Relaxed point defects in La5RhGa2 (Pbam)

Each is one defect in a periodic cell, named by the atoms that it adds and removes. Nearby atoms may have rearranged, and its site needn't be the most stable one. Unless it was free, the lattice is the bulk crystal's, which may come from another functional.

One interstitial Br atom (BrGa16La40Rh8), relaxed in r2SCAN with the lattice free:
65
Lattice="-8.167 -0.0102 9.3168 8.1578 -12.5382 0.0053 16.3285 -25.0758 18.6552" pbc="T T T"
Ga 5.635 -11.062 2.246
Ga 3.845 -8.639 2.319
Ga 8.803 -14.555 2.365
La 1.689 -5.017 2.581
Rh 4.689 -12.622 4.536
La 7.72 -12.414 4.588
La -1.141 -3.686 4.674
La 5.396 -9.762 4.958
La 9.808 -17.715 6.772
Ga 8.814 -14.58 6.898
La 2.621 -11.703 6.889
Ga 3.559 -8.342 7.034
Ga -3.405 -4.171 7.038
La 5.736 -13.612 7.17
La -1.398 -7.076 7.178
La 13.477 -22.584 9.325
La 12.013 -18.708 9.329
Rh 8.772 -18.581 9.347
La 7.143 -16.247 9.308
Rh 3.858 -12.471 9.315
La 1.342 -8.797 9.276
La -5.286 -2.567 9.289
La 0.041 -12.301 9.41
La 5.725 -13.521 11.427
La -1.421 -7.233 11.388
Ga 4.782 -16.701 11.596
Ga 16.962 -27.032 11.723
Br 11.771 -21.164 11.677
Ga -0.204 -10.148 11.697
La 9.599 -17.469 11.892
La 2.49 -11.962 11.85
Rh 12.792 -25.237 14.01
La 16.058 -24.969 14.043
La 13.61 -22.469 14.005
La 4.493 -18.858 14.005
La 6.94 -16.108 14.05
La 3.116 -15.009 14.019
La 9.265 -21.173 14.071
Rh 7.687 -18.859 14.053
La 17.946 -30.233 16.006
La 10.699 -24.275 16.032
Ga 11.658 -20.841 16.138
Ga 17 -27.069 16.286
Ga 7.73 -22.83 16.401
Ga 4.723 -16.705 16.399
La 13.842 -26.113 16.621
La 6.771 -19.704 16.704
La 21.514 -34.945 18.196
La 20.163 -31.332 18.649
La 15.381 -28.875 18.615
La 8.58 -24.899 18.609
La 2.832 -15.077 18.588
Rh 17.052 -31.116 18.713
Rh 12.095 -24.996 18.65
La 9.581 -21.388 18.697
La 13.794 -26.627 20.68
La 6.869 -19.615 20.753
Ga 7.66 -22.861 20.923
Ga 12.829 -29.48 20.978
La 10.833 -24.241 21.179
La 17.569 -33.824 23.269
Rh 16.092 -31.376 23.269
La 11.283 -27.52 23.333
La 12.634 -31.35 23.384
Ga 15.93 -35.333 25.623
